Relaxed structures from a DFT study of the C11b WSi2(110) / 7.1 N atoms per nm² / C11b WSi2(110) junction

They can include metastable forms and reference structures, such as a clean host or a free molecule. Learned potentials proposed many of the starting structures, and made any amorphous part.

The stack (N5Si78W39), relaxed in r2SCAN under constraints:
122
Lattice="9.0292 0 0 4.4599 7.8509 0 0 0 35" pbc="T T F"
Si 1.114 0.648 6.5
Si 5.629 0.648 6.5
W 3.372 1.963 6.5
W 7.887 1.963 6.5
Si 5.631 3.277 6.5
Si 10.145 3.277 6.5
Si 3.344 4.574 6.5
Si 7.858 4.574 6.5
W 5.602 5.888 6.5
W 10.117 5.888 6.5
Si 7.861 7.203 6.5
Si 12.375 7.203 6.5
W 0 0 8.771
W 4.515 0 8.771
Si 2.258 1.314 8.771
Si 6.773 1.314 8.771
Si 4.486 2.611 8.771
Si 9.001 2.611 8.771
W 2.23 3.925 8.771
W 6.745 3.925 8.771
Si 4.488 5.24 8.771
Si 9.003 5.24 8.771
Si 6.716 6.536 8.771
Si 11.231 6.536 8.771
Si 5.611 0.647 11.04
Si 1.141 0.656 11.015
W 7.896 1.946 10.991
W 3.377 1.965 11.048
Si 5.613 3.27 11.038
Si 10.159 3.291 11.03
Si 7.874 4.594 11.037
W 10.11 5.886 11.034
Si 12.355 7.19 11.011
Si 3.349 4.57 11.063
W 5.59 5.91 11.061
Si 7.866 7.197 11.088
Si 9.009 2.627 13.141
Si 6.775 1.31 13.209
W 6.759 3.911 13.16
W 13.479 7.849 13.217
Si 2.283 1.271 13.346
Si 11.204 6.504 13.268
W 4.548 0.024 13.395
W 11.236 3.914 13.361
Si 4.512 5.18 13.38
Si 6.734 6.507 13.421
Si 4.497 2.626 13.451
Si 8.954 5.232 13.564
Si 7.188 2.774 15.305
Si 12.415 7.06 15.343
Si 0.841 1.008 15.4
Si 5.745 0.815 15.631
W 3.17 1.901 15.691
Si 10.234 3.553 15.679
W 5.704 5.659 15.707
W 10.251 6.058 15.712
Si 7.853 7.079 15.703
Si 3.441 4.517 15.756
N 8.827 2.456 15.974
N 6.54 3.977 16.346
N 4.663 7.57 16.383
N 4.895 1.572 16.968
Si 9.073 2.637 17.792
W 11.195 3.931 18.093
Si 8.925 5.232 18.099
Si 11.171 6.561 18.126
W 8.808 7.757 18.118
Si 2.12 1.291 18.158
Si 4.448 2.712 18.22
Si 4.435 5.281 18.158
Si 6.631 6.534 18.167
W 6.652 3.957 18.311
W 8.931 0.02 18.416
N 7.631 1.891 18.358
Si 5.534 0.635 20.379
W 3.278 1.961 20.414
Si 10.047 3.263 20.386
Si 3.257 4.571 20.421
W 10.023 5.864 20.428
Si 7.765 7.194 20.405
Si 1.048 0.671 20.496
W 7.781 1.966 20.488
Si 5.533 3.237 20.477
Si 7.812 4.572 20.481
W 5.51 5.864 20.462
Si 12.236 7.186 20.492
Si 2.173 1.308 22.72
Si 6.669 1.299 22.707
Si 4.399 2.603 22.713
Si 8.929 2.614 22.715
W 6.661 3.917 22.732
W 11.174 3.919 22.713
Si 4.395 5.229 22.715
Si 8.913 5.235 22.714
Si 6.631 6.532 22.715
Si 11.138 6.53 22.72
W 8.884 7.846 22.707
W 13.4 7.848 22.732
Si 1.025 0.642 24.985
Si 5.54 0.642 24.985
W 3.284 1.956 24.985
W 7.798 1.956 24.985
Si 5.542 3.27 24.985
Si 10.057 3.27 24.985
Si 3.255 4.567 24.985
Si 7.77 4.567 24.985
W 5.514 5.881 24.985
W 10.028 5.881 24.985
Si 7.772 7.196 24.985
Si 12.287 7.196 24.985
Si 2.17 1.308 27.256
Si 6.684 1.308 27.256
Si 4.398 2.604 27.256
Si 8.912 2.604 27.256
W 6.656 3.919 27.256
W 11.171 3.919 27.256
Si 4.4 5.233 27.256
Si 8.914 5.233 27.256
Si 6.627 6.53 27.256
Si 11.142 6.53 27.256
W 8.886 7.844 27.256
W 13.4 7.844 27.256

The stack (N5Si78W39), relaxed in r2SCAN under constraints:
122
Lattice="9.0292 0 0 4.4599 7.8509 0 0 0 35" pbc="T T F"
Si 1.114 0.648 6.5
Si 5.629 0.648 6.5
W 3.372 1.963 6.5
W 7.887 1.963 6.5
Si 5.631 3.277 6.5
Si 10.145 3.277 6.5
Si 3.344 4.574 6.5
Si 7.858 4.574 6.5
W 5.602 5.888 6.5
W 10.117 5.888 6.5
Si 7.861 7.203 6.5
Si 12.375 7.203 6.5
W 0 0 8.771
W 4.515 0 8.771
Si 2.258 1.314 8.771
Si 6.773 1.314 8.771
Si 4.486 2.611 8.771
Si 9.001 2.611 8.771
W 2.23 3.925 8.771
W 6.745 3.925 8.771
Si 4.488 5.24 8.771
Si 9.003 5.24 8.771
Si 6.716 6.536 8.771
Si 11.231 6.536 8.771
Si 1.112 0.647 11.042
Si 5.636 0.65 11.048
W 3.374 1.96 11.02
W 7.89 1.964 11.034
Si 5.633 3.278 11.042
Si 10.142 3.28 11.05
Si 3.343 4.578 11.05
Si 7.861 4.575 11.045
W 5.6 5.886 11.034
W 10.114 5.893 11.018
Si 7.855 7.197 11.048
Si 12.373 7.201 11.045
Si 2.234 1.316 13.271
Si 6.777 1.31 13.328
Si 4.497 2.633 13.271
Si 9.012 2.612 13.348
W 6.749 3.92 13.321
W 11.244 3.951 13.263
Si 4.482 5.231 13.348
Si 8.987 5.217 13.299
Si 6.718 6.531 13.328
Si 11.259 6.539 13.299
W 4.462 7.844 13.321
W 8.995 7.816 13.282
W 3.383 1.944 15.352
W 10.053 5.997 15.533
Si 1.154 0.674 15.597
Si 5.618 0.726 15.59
W 7.898 1.945 15.592
Si 5.588 3.255 15.597
W 5.612 5.87 15.592
Si 7.798 7.251 15.59
Si 10.176 3.293 15.732
Si 7.86 4.531 15.701
Si 3.315 4.555 15.731
Si 12.411 7.18 15.702
N 9.932 6.204 17.437
Si 2.982 2.634 17.675
N 10.25 3.346 17.68
N 3.232 4.516 17.68
W 4.429 0.147 17.807
Si 6.933 0.875 17.891
Si 7.019 6.18 17.891
W 0.285 0.011 17.966
Si 8.757 2.54 17.967
W 6.594 3.683 17.966
Si 4.67 5.417 17.967
Si 10.669 4.939 18.325
N 2.485 1.033 18.393
N 4.619 2.275 18.393
Si 8.032 4.358 20.115
Si 12.476 6.945 20.115
Si 5.786 0.299 20.223
Si 8.087 6.893 20.223
Si 1.293 0.419 20.274
W 3.521 1.706 20.253
W 8.029 1.738 20.275
Si 5.74 3.008 20.273
W 5.727 5.653 20.275
Si 10.295 3.044 20.453
Si 3.472 4.328 20.453
W 10.289 5.592 20.584
Si 6.915 1.061 22.547
Si 6.866 6.288 22.547
Si 2.398 1.049 22.596
Si 9.13 2.349 22.584
Si 4.647 2.358 22.596
W 6.885 3.673 22.585
Si 4.652 4.998 22.584
Si 9.11 4.964 22.634
Si 11.418 6.307 22.634
W 4.61 7.603 22.585
W 9.104 7.627 22.589
W 2.397 3.639 22.653
Si 1.263 0.391 24.86
Si 5.778 0.391 24.86
W 3.522 1.706 24.86
W 8.036 1.706 24.86
Si 5.78 3.02 24.86
Si 10.295 3.02 24.86
Si 3.493 4.317 24.86
Si 8.008 4.317 24.86
W 5.752 5.631 24.86
W 10.266 5.631 24.86
Si 8.01 6.946 24.86
Si 12.525 6.946 24.86
Si 2.408 1.058 27.131
Si 6.922 1.058 27.131
Si 4.636 2.354 27.131
Si 9.15 2.354 27.131
W 2.379 3.669 27.131
W 6.894 3.669 27.131
Si 4.638 4.983 27.131
Si 9.152 4.983 27.131
Si 6.866 6.28 27.131
Si 11.38 6.28 27.131
W 4.609 7.594 27.131
W 9.124 7.594 27.131

The stack (N5Si78W39), relaxed in r2SCAN under constraints:
122
Lattice="9.0292 0 0 4.4599 7.8509 0 0 0 35" pbc="T T F"
Si 1.114 0.648 6.5
Si 5.629 0.648 6.5
W 3.372 1.963 6.5
W 7.887 1.963 6.5
Si 5.631 3.277 6.5
Si 10.145 3.277 6.5
Si 3.344 4.574 6.5
Si 7.858 4.574 6.5
W 5.602 5.888 6.5
W 10.117 5.888 6.5
Si 7.861 7.203 6.5
Si 12.375 7.203 6.5
W 0 0 8.771
W 4.515 0 8.771
Si 2.258 1.314 8.771
Si 6.773 1.314 8.771
Si 4.486 2.611 8.771
Si 9.001 2.611 8.771
W 2.23 3.925 8.771
W 6.745 3.925 8.771
Si 4.488 5.24 8.771
Si 9.003 5.24 8.771
Si 6.716 6.536 8.771
Si 11.231 6.536 8.771
Si 1.14 0.657 11.021
W 3.377 1.967 11.042
W 7.873 1.979 10.995
Si 10.169 3.28 11.016
Si 7.865 4.581 11.034
W 5.618 5.865 11.034
W 10.124 5.883 11.044
Si 12.353 7.199 11.028
Si 5.622 0.64 11.052
Si 5.621 3.27 11.055
Si 3.358 4.582 11.054
Si 7.852 7.196 11.067
W 9.034 0.022 13.129
Si 9.006 2.626 13.123
Si 4.526 2.597 13.343
W 2.257 3.925 13.336
W 6.731 3.947 13.291
Si 8.964 5.217 13.33
W 8.946 7.819 13.309
Si 6.738 1.31 13.379
Si 4.483 5.299 13.389
Si 6.686 6.556 13.379
Si 11.237 6.552 13.379
Si 2.25 1.272 13.453
Si 8.482 1.039 15.243
N 6.801 1.379 15.381
Si 10.532 3.195 15.54
Si 5.897 2.97 15.644
Si 7.96 4.23 15.639
Si 3.629 4.517 15.628
W 9.946 5.737 15.597
Si 7.758 7.174 15.637
Si 5.506 0.32 15.707
W 3.556 1.944 15.656
W 5.52 6.093 15.738
N 8.984 2.56 15.914
N 4.533 7.656 16.207
N 11.657 5.6 16.622
Si 9.26 2.617 17.701
Si 2.359 1.244 17.921
Si 4.677 2.448 17.956
W 2.323 3.857 17.974
Si 9.036 5.134 18.019
Si 6.833 6.458 17.992
Si 11.344 6.696 18.002
W 9.02 7.699 17.97
W 6.86 3.8 18.056
Si 4.694 5.107 18.077
N 7.886 1.769 18.241
W 4.583 7.737 18.206
Si 5.74 0.563 20.155
Si 10.241 3.189 20.244
Si 1.264 0.588 20.324
W 3.461 1.89 20.259
W 7.984 1.869 20.314
Si 5.715 3.154 20.286
Si 3.448 4.495 20.264
Si 7.992 4.476 20.294
W 5.728 5.782 20.299
W 10.224 5.778 20.271
Si 7.97 7.112 20.265
Si 12.444 7.081 20.323
Si 2.374 1.222 22.549
Si 6.866 1.201 22.54
Si 4.599 2.514 22.538
W 6.861 3.818 22.547
Si 9.113 5.141 22.542
W 9.085 7.754 22.54
Si 9.13 2.521 22.553
W 2.344 3.83 22.555
Si 4.594 5.139 22.55
Si 6.836 6.444 22.556
Si 11.337 6.44 22.55
W 4.572 7.758 22.559
Si 1.227 0.549 24.816
Si 5.742 0.549 24.816
W 3.485 1.864 24.816
W 8 1.864 24.816
Si 5.744 3.178 24.816
Si 10.258 3.178 24.816
Si 3.457 4.475 24.816
Si 7.971 4.475 24.816
W 5.715 5.789 24.816
W 10.23 5.789 24.816
Si 7.974 7.103 24.816
Si 12.488 7.103 24.816
Si 2.371 1.215 27.087
Si 6.886 1.215 27.087
Si 4.599 2.512 27.087
Si 9.114 2.512 27.087
W 2.343 3.826 27.087
W 6.858 3.826 27.087
Si 4.601 5.141 27.087
Si 9.116 5.141 27.087
Si 6.829 6.437 27.087
Si 11.344 6.437 27.087
W 4.573 7.752 27.087
W 9.088 7.752 27.087

The stack (N5Si78W39), relaxed in r2SCAN under constraints:
122
Lattice="9.0292 0 0 4.4599 7.8509 0 0 0 35" pbc="T T F"
Si 1.114 0.648 6.5
Si 5.629 0.648 6.5
W 3.372 1.963 6.5
W 7.887 1.963 6.5
Si 5.631 3.277 6.5
Si 10.145 3.277 6.5
Si 3.344 4.574 6.5
Si 7.858 4.574 6.5
W 5.602 5.888 6.5
W 10.117 5.888 6.5
Si 7.861 7.203 6.5
Si 12.375 7.203 6.5
W 0 0 8.771
W 4.515 0 8.771
Si 2.258 1.314 8.771
Si 6.773 1.314 8.771
Si 4.486 2.611 8.771
Si 9.001 2.611 8.771
W 2.23 3.925 8.771
W 6.745 3.925 8.771
Si 4.488 5.24 8.771
Si 9.003 5.24 8.771
Si 6.716 6.536 8.771
Si 11.231 6.536 8.771
Si 1.135 0.666 11.021
W 3.37 1.967 11.039
W 7.894 1.956 10.97
Si 5.613 3.253 11.019
Si 7.886 4.589 11.006
W 5.596 5.896 11.033
W 10.123 5.889 11.039
Si 12.345 7.201 11.031
Si 5.635 0.65 11.089
Si 10.148 3.278 11.06
Si 3.343 4.578 11.078
Si 7.86 7.206 11.088
W 6.743 3.939 13.118
Si 8.954 2.598 13.201
W 4.495 7.808 13.22
W 11.233 3.908 13.341
Si 4.479 5.207 13.347
Si 6.734 6.525 13.348
W 8.951 7.845 13.305
Si 2.25 1.302 13.43
Si 4.533 2.612 13.386
Si 8.96 5.223 13.392
Si 11.212 6.58 13.433
Si 6.814 1.336 13.459
N 4.565 7.725 15.197
N 6.777 1.408 15.341
N 6.604 4.217 15.265
W 3.444 2.058 15.668
Si 10.409 3.342 15.661
Si 3.338 4.799 15.736
W 9.993 5.855 15.655
Si 7.679 7.289 15.659
W 5.503 6.071 15.791
Si 5.418 0.467 15.932
Si 5.739 2.88 15.866
Si 8.118 4.391 16.039
Si 8.287 1.05 16.091
N 8.882 2.684 16.149
N 8.489 0.468 17.669
Si 3.186 0.76 17.962
Si 3.191 3.436 17.992
Si 5.442 4.719 18.015
Si 10.064 4.743 18.039
W 7.766 5.98 18.039
Si 5.388 7.352 18.013
W 9.961 2.176 18.12
W 12.24 6.092 18.083
Si 10.027 7.372 18.104
W 5.361 2.137 18.174
Si 7.594 3.311 18.288
W 2.058 0.145 20.306
Si 4.283 1.456 20.339
Si 8.832 1.457 20.326
Si 2.053 2.79 20.309
Si 6.555 5.391 20.292
Si 11.093 5.411 20.311
Si 4.271 6.723 20.285
Si 8.791 6.692 20.302
W 6.553 0.153 20.41
Si 6.537 2.738 20.378
W 4.299 4.104 20.353
W 8.823 4.097 20.353
Si 3.179 0.807 22.595
Si 7.701 0.809 22.609
W 5.43 2.125 22.619
W 9.953 2.12 22.597
Si 3.182 3.439 22.594
Si 7.698 3.438 22.595
Si 5.412 4.74 22.589
Si 9.933 4.739 22.6
W 7.665 6.048 22.607
W 12.19 6.046 22.612
Si 5.411 7.358 22.572
Si 9.922 7.359 22.578
W 2.068 0.16 24.865
W 6.583 0.16 24.865
Si 4.326 1.475 24.865
Si 8.841 1.475 24.865
Si 2.04 2.771 24.865
Si 6.554 2.771 24.865
W 4.298 4.086 24.865
W 8.813 4.086 24.865
Si 6.556 5.4 24.865
Si 11.071 5.4 24.865
Si 4.269 6.697 24.865
Si 8.784 6.697 24.865
Si 3.182 0.809 27.136
Si 7.696 0.809 27.136
W 5.44 2.123 27.136
W 9.955 2.123 27.136
Si 3.184 3.437 27.136
Si 7.699 3.437 27.136
Si 5.412 4.734 27.136
Si 9.926 4.734 27.136
W 7.67 6.049 27.136
W 12.185 6.049 27.136
Si 5.414 7.363 27.136
Si 9.929 7.363 27.136

The stack (N5Si78W39), relaxed in r2SCAN under constraints:
122
Lattice="9.0292 0 0 4.4599 7.8509 0 0 0 35" pbc="T T F"
Si 1.114 0.648 6.5
Si 5.629 0.648 6.5
W 3.372 1.963 6.5
W 7.887 1.963 6.5
Si 5.631 3.277 6.5
Si 10.145 3.277 6.5
Si 3.344 4.574 6.5
Si 7.858 4.574 6.5
W 5.602 5.888 6.5
W 10.117 5.888 6.5
Si 7.861 7.203 6.5
Si 12.375 7.203 6.5
W 0 0 8.771
W 4.515 0 8.771
Si 2.258 1.314 8.771
Si 6.773 1.314 8.771
Si 4.486 2.611 8.771
Si 9.001 2.611 8.771
W 2.23 3.925 8.771
W 6.745 3.925 8.771
Si 4.488 5.24 8.771
Si 9.003 5.24 8.771
Si 6.716 6.536 8.771
Si 11.231 6.536 8.771
Si 1.109 0.651 11.037
Si 5.648 0.659 11.039
W 3.373 1.965 11.019
W 7.881 1.962 11.038
Si 10.138 3.275 11.047
Si 3.353 4.582 11.035
Si 7.856 4.573 11.037
W 5.593 5.885 11.023
W 10.119 5.888 11.017
Si 7.856 7.2 11.047
Si 5.628 3.274 11.062
Si 12.367 7.204 11.059
W 11.257 3.928 13.243
W 8.945 7.819 13.227
Si 2.24 1.314 13.278
Si 4.517 2.595 13.323
Si 8.98 2.601 13.336
W 6.745 3.933 13.32
Si 8.985 5.212 13.28
Si 6.691 6.531 13.277
Si 11.238 6.576 13.33
W 13.484 7.849 13.313
Si 4.474 5.233 13.367
Si 6.734 1.299 13.474
Si 7.863 7.162 15.392
W 3.335 1.998 15.484
Si 10.14 3.337 15.46
W 10.13 5.884 15.506
Si 1.12 0.651 15.61
Si 5.653 3.235 15.595
W 5.638 5.919 15.622
Si 12.37 7.228 15.647
W 7.954 2.002 15.7
Si 3.296 4.6 15.707
Si 7.873 4.594 15.727
N 4.126 0.418 16.532
N 9.955 6.174 17.415
Si 4.303 3.016 17.667
N 3.295 4.574 17.743
Si 2.062 1.73 17.751
W 0.161 0.141 18.046
W 6.6 3.85 18.042
Si 8.697 2.641 18.108
Si 4.673 5.553 18.084
Si 6.8 1.133 18.237
Si 6.899 6.406 18.182
W 9.072 7.711 18.349
N 10.288 3.267 18.36
Si 10.743 4.98 18.436
N 3.589 1.767 18.623
Si 7.954 4.506 20.345
Si 12.424 7.123 20.346
Si 1.203 0.616 20.403
Si 5.669 3.193 20.408
Si 10.246 3.192 20.381
Si 5.757 0.538 20.526
W 7.941 1.9 20.483
W 5.64 5.819 20.456
Si 7.925 7.061 20.51
Si 3.418 4.486 20.645
W 3.483 1.848 20.66
W 10.212 5.8 20.673
Si 9.078 2.543 22.743
Si 2.297 1.229 22.783
Si 6.847 1.244 22.758
Si 4.59 2.553 22.796
W 2.31 3.845 22.843
W 6.819 3.855 22.777
Si 9.055 5.141 22.78
Si 4.566 5.176 22.779
Si 6.785 6.462 22.755
Si 11.331 6.476 22.792
W 4.535 7.782 22.78
W 9.04 7.784 22.804
Si 1.187 0.574 25.049
Si 5.702 0.574 25.049
W 3.445 1.888 25.049
W 7.96 1.888 25.049
Si 5.704 3.203 25.049
Si 10.218 3.203 25.049
Si 3.417 4.499 25.049
Si 7.932 4.499 25.049
W 5.675 5.814 25.049
W 10.19 5.814 25.049
Si 7.934 7.128 25.049
Si 12.448 7.128 25.049
Si 2.331 1.24 27.32
Si 6.846 1.24 27.32
Si 4.559 2.536 27.32
Si 9.074 2.536 27.32
W 2.303 3.851 27.32
W 6.818 3.851 27.32
Si 4.561 5.165 27.32
Si 9.076 5.165 27.32
Si 6.789 6.462 27.32
Si 11.304 6.462 27.32
W 4.533 7.776 27.32
W 9.048 7.776 27.32

The stack (N5Si76W38), relaxed in r2SCAN under constraints:
119
Lattice="9.0292 0 0 4.4599 7.8509 0 0 0 35" pbc="T T F"
Si 1.114 0.648 6.5
Si 5.629 0.648 6.5
W 3.372 1.963 6.5
W 7.887 1.963 6.5
Si 5.631 3.277 6.5
Si 10.145 3.277 6.5
Si 3.344 4.574 6.5
Si 7.858 4.574 6.5
W 5.602 5.888 6.5
W 10.117 5.888 6.5
Si 7.861 7.203 6.5
Si 12.375 7.203 6.5
W 0 0 8.771
W 4.515 0 8.771
Si 2.258 1.314 8.771
Si 6.773 1.314 8.771
Si 4.486 2.611 8.771
Si 9.001 2.611 8.771
W 2.23 3.925 8.771
W 6.745 3.925 8.771
Si 4.488 5.24 8.771
Si 9.003 5.24 8.771
Si 6.716 6.536 8.771
Si 11.231 6.536 8.771
W 3.371 1.953 11.023
W 7.884 1.957 11
Si 5.623 3.264 11.042
Si 3.359 4.583 11.026
Si 7.869 4.57 11.033
W 5.592 5.895 11.015
W 10.118 5.896 11.029
Si 7.852 7.2 11.029
Si 1.115 0.653 11.061
Si 5.64 0.657 11.052
Si 10.132 3.269 11.054
Si 12.361 7.202 11.064
W 2.239 3.925 13.192
W 6.702 3.993 13.231
Si 4.502 2.635 13.334
Si 4.443 5.206 13.346
Si 8.99 5.209 13.303
Si 6.719 6.55 13.288
W 4.483 7.819 13.289
W 8.972 7.826 13.252
Si 2.243 1.312 13.351
Si 11.266 6.527 13.408
Si 6.826 1.3 13.463
Si 9.008 2.589 13.48
N 6.816 1.44 15.354
N 8.991 2.733 15.363
N 0.104 0.001 15.497
Si 5.806 3.046 15.498
Si 10.612 3.344 15.506
Si 7.971 4.313 15.511
W 5.497 6.171 15.52
Si 7.789 7.096 15.481
Si 5.506 0.365 15.582
W 3.511 1.859 15.551
W 10.075 5.804 15.564
Si 8.326 1.392 16.247
N 11.958 5.767 16.792
Si 4.464 2.637 17.73
Si 4.466 5.221 17.66
Si 2.125 1.347 17.778
N 7.807 2.104 17.817
W 6.77 3.81 17.796
W 2.279 3.934 17.804
Si 8.943 5.202 17.772
Si 6.551 6.589 17.761
W 8.81 7.791 17.761
Si 11.122 6.913 17.875
Si 1.011 0.591 19.791
Si 5.585 0.64 19.919
Si 10.075 3.22 19.885
Si 12.355 7.202 19.913
W 3.318 1.938 19.991
W 7.815 1.966 19.955
Si 5.551 3.229 19.987
Si 3.303 4.565 20.003
Si 7.837 4.564 20.002
W 5.552 5.821 20.002
W 10.065 5.873 20.01
Si 7.776 7.177 20.01
Si 2.179 1.281 22.201
Si 6.71 1.279 22.224
Si 4.428 2.581 22.245
Si 8.952 2.579 22.207
W 6.685 3.893 22.246
W 11.193 3.894 22.247
Si 4.419 5.21 22.249
Si 6.655 6.52 22.241
Si 11.184 6.519 22.217
W 8.917 7.825 22.25
W 13.424 7.823 22.25
Si 8.946 5.205 22.251
Si 1.053 0.621 24.504
Si 5.567 0.621 24.504
W 3.311 1.936 24.504
W 7.826 1.936 24.504
Si 5.57 3.25 24.504
Si 10.084 3.25 24.504
Si 3.283 4.547 24.504
Si 7.797 4.547 24.504
W 5.541 5.861 24.504
W 10.056 5.861 24.504
Si 7.8 7.176 24.504
Si 12.314 7.176 24.504
Si 2.197 1.287 26.775
Si 6.712 1.287 26.775
Si 4.425 2.584 26.775
Si 8.94 2.584 26.775
W 6.684 3.898 26.775
W 11.198 3.898 26.775
Si 4.427 5.213 26.775
Si 8.942 5.213 26.775
Si 6.655 6.509 26.775
Si 11.17 6.509 26.775
W 8.913 7.824 26.775
W 13.428 7.824 26.775

One of the parted halves (N5Si46W23), relaxed in r2SCAN with the first 24 atoms held:
74
Lattice="9.0292 0 0 4.4599 7.8509 0 0 0 35" pbc="T T F"
Si 0.997 0.817 24.721
Si 5.512 0.817 24.721
W 3.256 2.131 24.721
W 7.77 2.131 24.721
Si 5.514 3.446 24.721
Si 10.029 3.446 24.721
Si 3.227 4.742 24.721
Si 7.742 4.742 24.721
W 5.486 6.057 24.721
W 10 6.057 24.721
Si 7.744 7.371 24.721
Si 12.259 7.371 24.721
W 4.398 0.168 26.992
W 8.913 0.168 26.992
Si 2.142 1.483 26.992
Si 6.656 1.483 26.992
Si 4.37 2.78 26.992
Si 8.884 2.78 26.992
W 6.628 4.094 26.992
W 11.143 4.094 26.992
Si 4.372 5.408 26.992
Si 8.886 5.408 26.992
Si 6.599 6.705 26.992
Si 11.114 6.705 26.992
N 7.891 1.007 14.636
N 5.144 2.014 14.779
N 1.597 2.102 14.845
N 9.007 4.626 14.932
Si 0.579 0.753 15.014
Si 6.792 2.259 15.014
Si 7.308 4.544 15.35
Si 10.254 3.613 15.533
Si 12.072 7.295 15.519
Si 7.683 7.424 15.623
W 3.602 2.063 15.698
Si 3.317 4.758 15.66
W 9.873 6.206 15.848
W 5.377 6.335 15.845
N 7.358 2.971 16.512
Si 8.68 2.593 17.74
W 9.022 0.033 17.894
W 4.3 0.173 17.934
W 11.098 4.048 17.875
Si 4.322 5.319 17.926
Si 6.661 6.714 17.946
Si 11.084 6.982 17.902
Si 2.093 1.523 18.02
Si 4.406 2.793 17.967
W 6.607 4.214 18.006
Si 8.879 5.398 18.01
Si 5.551 0.838 20.08
Si 12.24 7.403 20.128
Si 0.99 0.828 20.183
W 7.788 2.146 20.223
W 3.252 2.159 20.202
Si 5.529 3.421 20.169
Si 10.001 3.444 20.162
Si 3.21 4.768 20.179
Si 7.732 4.758 20.195
W 5.46 6.082 20.218
W 9.995 6.058 20.206
Si 7.74 7.392 20.188
Si 6.648 1.479 22.437
Si 8.882 2.781 22.431
Si 4.362 5.404 22.449
Si 11.121 6.717 22.446
W 4.399 0.176 22.456
W 8.914 0.167 22.465
Si 2.133 1.483 22.459
Si 4.379 2.783 22.455
W 6.626 4.098 22.47
W 11.143 4.093 22.461
Si 8.883 5.41 22.452
Si 6.604 6.71 22.455

One of the parted halves (NSi32W16), relaxed in r2SCAN with the first 24 atoms held:
49
Lattice="9.0292 0 0 4.4599 7.8509 0 0 0 35" pbc="T T F"
Si 1.114 0.648 6.5
Si 5.629 0.648 6.5
W 3.372 1.963 6.5
W 7.887 1.963 6.5
Si 5.631 3.277 6.5
Si 10.145 3.277 6.5
Si 3.344 4.574 6.5
Si 7.858 4.574 6.5
W 5.602 5.888 6.5
W 10.117 5.888 6.5
Si 7.861 7.203 6.5
Si 12.375 7.203 6.5
W 0 0 8.771
W 4.515 0 8.771
Si 2.258 1.314 8.771
Si 6.773 1.314 8.771
Si 4.486 2.611 8.771
Si 9.001 2.611 8.771
W 2.23 3.925 8.771
W 6.745 3.925 8.771
Si 4.488 5.24 8.771
Si 9.003 5.24 8.771
Si 6.716 6.536 8.771
Si 11.231 6.536 8.771
Si 5.635 0.66 11.044
W 3.369 1.969 11.043
W 7.883 1.968 11.004
W 5.6 5.894 11.004
W 10.117 5.889 11.005
Si 7.848 7.203 11.044
Si 1.126 0.666 11.055
Si 5.61 3.276 11.056
Si 10.134 3.274 11.062
Si 3.353 4.582 11.062
Si 7.856 4.578 11.065
Si 12.374 7.208 11.065
W 0.043 0.047 13.189
W 2.236 3.915 13.235
W 6.683 3.912 13.189
W 9.036 7.747 13.155
Si 8.903 2.638 13.324
Si 4.513 5.338 13.324
Si 6.824 1.278 13.353
Si 9.046 5.211 13.354
Si 6.723 6.475 13.352
Si 11.235 6.486 13.354
Si 2.378 1.139 13.517
Si 4.583 2.421 13.519
N 3.007 2.595 14.464

One of the parted halves (N4Si46W23), relaxed in r2SCAN with the first 24 atoms held:
73
Lattice="9.0292 0 0 4.4599 7.8509 0 0 0 35" pbc="T T F"
Si 0.997 0.817 24.721
Si 5.512 0.817 24.721
W 3.256 2.131 24.721
W 7.77 2.131 24.721
Si 5.514 3.446 24.721
Si 10.029 3.446 24.721
Si 3.227 4.742 24.721
Si 7.742 4.742 24.721
W 5.486 6.057 24.721
W 10 6.057 24.721
Si 7.744 7.371 24.721
Si 12.259 7.371 24.721
W 4.398 0.168 26.992
W 8.913 0.168 26.992
Si 2.142 1.483 26.992
Si 6.656 1.483 26.992
Si 4.37 2.78 26.992
Si 8.884 2.78 26.992
W 6.628 4.094 26.992
W 11.143 4.094 26.992
Si 4.372 5.408 26.992
Si 8.886 5.408 26.992
Si 6.599 6.705 26.992
Si 11.114 6.705 26.992
N 6.494 4.621 14.63
N 5.082 2.087 14.774
N 1.497 1.994 14.884
Si 10.389 3.579 15.501
Si 0.894 0.582 15.64
Si 6.021 3.224 15.588
Si 7.969 4.766 15.557
Si 12.191 7.332 15.645
W 3.532 2.056 15.726
Si 3.311 4.816 15.676
W 5.51 6.001 15.71
Si 7.85 7.359 15.672
W 10.051 5.98 15.781
N 7.651 3.107 16.299
Si 8.655 2.614 17.743
W 8.99 0.098 17.937
W 11.123 4.04 17.902
Si 4.339 5.39 17.922
Si 6.63 6.717 17.898
Si 11.068 6.936 17.884
W 4.302 0.177 17.954
Si 2.083 1.505 18.025
Si 4.456 2.788 17.959
W 6.589 4.221 18.005
Si 8.89 5.428 17.955
Si 5.546 0.839 20.094
Si 12.234 7.392 20.139
Si 0.988 0.827 20.189
W 7.78 2.141 20.233
W 3.255 2.152 20.203
Si 5.537 3.425 20.164
Si 9.997 3.439 20.152
Si 7.745 4.749 20.198
Si 3.217 4.757 20.174
W 10.001 6.047 20.204
W 5.469 6.072 20.229
Si 7.743 7.381 20.176
Si 6.649 1.479 22.436
Si 8.882 2.782 22.433
Si 4.364 5.405 22.446
Si 8.882 5.409 22.449
Si 6.603 6.708 22.45
Si 11.12 6.716 22.443
W 4.399 0.174 22.459
W 8.911 0.167 22.471
Si 2.136 1.481 22.453
Si 4.379 2.783 22.453
W 6.625 4.097 22.474
W 11.142 4.093 22.461
